Relaxed structures: P63/mmc Tm(0001) on Fm-3m Al(111)

12 cells of Tm(0001) on 19 of Al(111), with [1-100] along [2-53]; the film is strained by −0.2% and −0.2% in the plane and +0.3% along its normal. The learned potential PET-MAD placed the film on the substrate, for up to three pairs of terminations. DFT then relaxed up to 6 Å on each side of the interface, with the rest of the substrate held and the rest of the film rigid, and the same atoms of each slab alone.

The interface (Al114Tm60), relaxed in r2SCAN+rVV10:
174
Lattice="-1.4063 -12.1793 0 9.8444 -7.3076 0 0 0 40.32" pbc="T T F"
Al 5.624 -16.248 7.325
Al 8.436 -16.248 7.325
Al 1.405 -13.812 7.325
Al 4.217 -13.812 7.325
Al 7.03 -13.812 7.325
Al -0.002 -11.376 7.325
Al 2.811 -11.376 7.325
Al 5.624 -11.376 7.325
Al 8.436 -11.376 7.325
Al 1.405 -8.941 7.325
Al 4.217 -8.941 7.325
Al 7.03 -8.941 7.325
Al -0.002 -6.505 7.325
Al 2.811 -6.505 7.325
Al 5.624 -6.505 7.325
Al 8.436 -6.505 7.325
Al 1.405 -4.069 7.325
Al 4.217 -4.069 7.325
Al -0.002 -1.633 7.325
Al 8.44 -17.867 9.644
Al 4.221 -15.431 9.644
Al 7.033 -15.431 9.644
Al 0.002 -12.995 9.644
Al 2.814 -12.995 9.644
Al 5.627 -12.995 9.644
Al 8.44 -12.995 9.644
Al 1.408 -10.559 9.644
Al 4.221 -10.559 9.644
Al 7.033 -10.559 9.644
Al 0.002 -8.124 9.644
Al 2.814 -8.124 9.644
Al 5.627 -8.124 9.644
Al 8.44 -8.124 9.644
Al 1.408 -5.688 9.644
Al 4.221 -5.688 9.644
Al 7.033 -5.688 9.644
Al 0.002 -3.252 9.644
Al 2.814 -3.252 9.644
Al 7.032 -17.051 11.94
Al 2.813 -14.615 11.94
Al 5.625 -14.615 11.94
Al 8.438 -14.615 11.94
Al 1.406 -12.179 11.94
Al 4.219 -12.179 11.94
Al 7.032 -12.179 11.94
Al 0 -9.744 11.94
Al 2.813 -9.743 11.94
Al 5.625 -9.743 11.94
Al 8.438 -9.743 11.94
Al 1.406 -7.308 11.94
Al 4.219 -7.308 11.94
Al 7.032 -7.308 11.94
Al 0 -4.872 11.94
Al 2.813 -4.872 11.94
Al 5.625 -4.872 11.94
Al 1.406 -2.436 11.94
Al 0 0 11.94
Al 5.625 -16.239 14.237
Al 8.438 -16.239 14.237
Al 1.406 -13.803 14.237
Al 4.219 -13.803 14.237
Al 7.032 -13.803 14.237
Al 0 -11.367 14.237
Al 2.813 -11.367 14.237
Al 5.625 -11.367 14.237
Al 8.438 -11.367 14.237
Al 1.406 -8.931 14.237
Al 4.219 -8.931 14.237
Al 7.032 -8.931 14.237
Al 0 -6.496 14.237
Al 2.813 -6.496 14.237
Al 5.625 -6.496 14.237
Al 8.438 -6.496 14.237
Al 1.406 -4.06 14.237
Al 4.219 -4.06 14.237
Al 0 -1.624 14.237
Al -0.031 -13.053 16.396
Al 2.871 -13.026 16.444
Al 1.392 -10.505 16.408
Al 8.389 -17.868 16.457
Al 8.384 -8.186 16.525
Al -0.051 -8.091 16.536
Al 2.825 -3.288 16.545
Al 4.24 -15.453 16.601
Al 7.015 -15.431 16.604
Al 5.639 -12.999 16.613
Al 4.209 -10.565 16.558
Al 7.02 -10.595 16.631
Al 2.78 -8.099 16.588
Al 5.594 -8.14 16.627
Al 1.379 -5.692 16.619
Al 4.206 -5.7 16.646
Al 7.007 -5.715 16.605
Al -0.029 -3.301 16.568
Al 8.412 -13.011 16.66
Al 1.376 -12.148 18.414
Al 0.082 -0.076 18.585
Al -0.084 -9.878 18.653
Al 1.54 -2.338 18.745
Al 2.822 -14.449 18.829
Al 2.591 -9.748 18.82
Al 7.06 -17.256 18.887
Al 4.056 -12.03 18.911
Al 1.278 -7.376 18.927
Al 8.339 -14.792 19.036
Al 5.553 -14.586 18.986
Al 8.63 -9.757 18.973
Al 5.516 -9.713 18.959
Al 7.097 -7.448 18.971
Al 4.099 -7.303 19.05
Al 0.109 -4.882 19.009
Al 5.691 -4.894 19.025
Al 2.896 -4.735 18.989
Al 7.009 -12.134 19.084
Tm 1.623 -12.363 21.236
Tm 0.153 -9.027 21.407
Tm 9.219 -7.126 21.371
Tm 6.477 -16.015 21.497
Tm 8.604 -13.163 21.539
Tm 5.132 -12.811 21.518
Tm 7.146 -9.946 21.518
Tm 3.725 -9.47 21.491
Tm 2.291 -6.247 21.519
Tm 4.448 -3.489 21.495
Tm 0.855 -3.097 21.468
Tm 5.77 -6.687 21.554
Tm -0.06 -11.162 24.127
Tm 8.383 -15.222 24.236
Tm 3.423 -11.558 24.19
Tm 9.075 -9.12 24.213
Tm 2.031 -8.308 24.23
Tm 7.692 -5.892 24.231
Tm 2.755 -2.189 24.178
Tm 4.869 -14.815 24.261
Tm 6.956 -11.963 24.268
Tm 5.547 -8.722 24.267
Tm 4.155 -5.457 24.266
Tm 0.642 -5.043 24.259
Tm 6.514 -16.018 26.961
Tm 8.624 -13.177 26.961
Tm 5.108 -12.771 26.961
Tm 1.592 -12.365 26.961
Tm 7.217 -9.929 26.961
Tm 3.701 -9.523 26.961
Tm 0.186 -9.117 26.961
Tm 9.327 -7.087 26.961
Tm 5.811 -6.681 26.961
Tm 2.295 -6.275 26.961
Tm 4.405 -3.433 26.961
Tm 0.889 -3.027 26.961
Tm 8.385 -15.206 29.868
Tm 4.869 -14.8 29.868
Tm 6.978 -11.958 29.868
Tm 3.462 -11.552 29.868
Tm -0.053 -11.146 29.868
Tm 9.088 -9.116 29.868
Tm 5.572 -8.71 29.868
Tm 2.056 -8.304 29.868
Tm 7.681 -5.868 29.868
Tm 4.165 -5.463 29.868
Tm 0.65 -5.056 29.868
Tm 2.759 -2.215 29.868
Tm 6.5 -16.023 32.659
Tm 8.61 -13.181 32.659
Tm 5.094 -12.775 32.659
Tm 1.578 -12.369 32.659
Tm 7.203 -9.933 32.659
Tm 3.688 -9.527 32.659
Tm 0.172 -9.121 32.659
Tm 9.313 -7.091 32.659
Tm 5.797 -6.685 32.659
Tm 2.281 -6.279 32.659
Tm 4.391 -3.438 32.659
Tm 0.875 -3.031 32.659

The strained slab of P63/mmc Tm(0001) alone (Tm60), relaxed in r2SCAN+rVV10:
60
Lattice="-1.4063 -12.1793 0 9.8444 -7.3076 0 0 0 25.6" pbc="T T F"
Tm 6.486 -16.029 7.339
Tm 8.596 -13.187 7.339
Tm 5.08 -12.781 7.347
Tm 1.564 -12.374 7.341
Tm 7.19 -9.939 7.341
Tm 3.674 -9.533 7.338
Tm 0.157 -9.127 7.34
Tm 9.299 -7.097 7.34
Tm 5.783 -6.691 7.341
Tm 2.267 -6.285 7.34
Tm 4.377 -3.444 7.34
Tm 0.861 -3.037 7.34
Tm 8.375 -15.209 10.046
Tm 4.859 -14.803 10.047
Tm 6.969 -11.961 10.047
Tm 3.453 -11.555 10.047
Tm -0.063 -11.149 10.047
Tm 9.079 -9.119 10.046
Tm 5.562 -8.714 10.046
Tm 2.046 -8.307 10.046
Tm 7.672 -5.872 10.046
Tm 4.156 -5.466 10.047
Tm 0.641 -5.06 10.046
Tm 2.75 -2.218 10.046
Tm 6.502 -16.019 12.81
Tm 8.611 -13.177 12.81
Tm 5.096 -12.771 12.81
Tm 1.58 -12.365 12.81
Tm 7.205 -9.929 12.81
Tm 3.689 -9.524 12.81
Tm 0.173 -9.117 12.81
Tm 9.315 -7.088 12.81
Tm 5.799 -6.682 12.81
Tm 2.283 -6.276 12.81
Tm 4.392 -3.434 12.81
Tm 0.876 -3.028 12.81
Tm 8.372 -15.207 15.718
Tm 4.856 -14.801 15.718
Tm 6.966 -11.959 15.718
Tm 3.45 -11.553 15.718
Tm -0.066 -11.147 15.718
Tm 9.075 -9.117 15.718
Tm 5.56 -8.711 15.718
Tm 2.044 -8.305 15.718
Tm 7.669 -5.869 15.718
Tm 4.153 -5.463 15.718
Tm 0.637 -5.057 15.718
Tm 2.747 -2.215 15.718
Tm 6.488 -16.023 18.509
Tm 8.597 -13.182 18.509
Tm 5.082 -12.776 18.509
Tm 1.566 -12.37 18.509
Tm 7.191 -9.934 18.509
Tm 3.675 -9.528 18.509
Tm 0.159 -9.122 18.509
Tm 9.301 -7.092 18.509
Tm 5.785 -6.686 18.509
Tm 2.269 -6.28 18.509
Tm 4.378 -3.438 18.509
Tm 0.863 -3.032 18.509
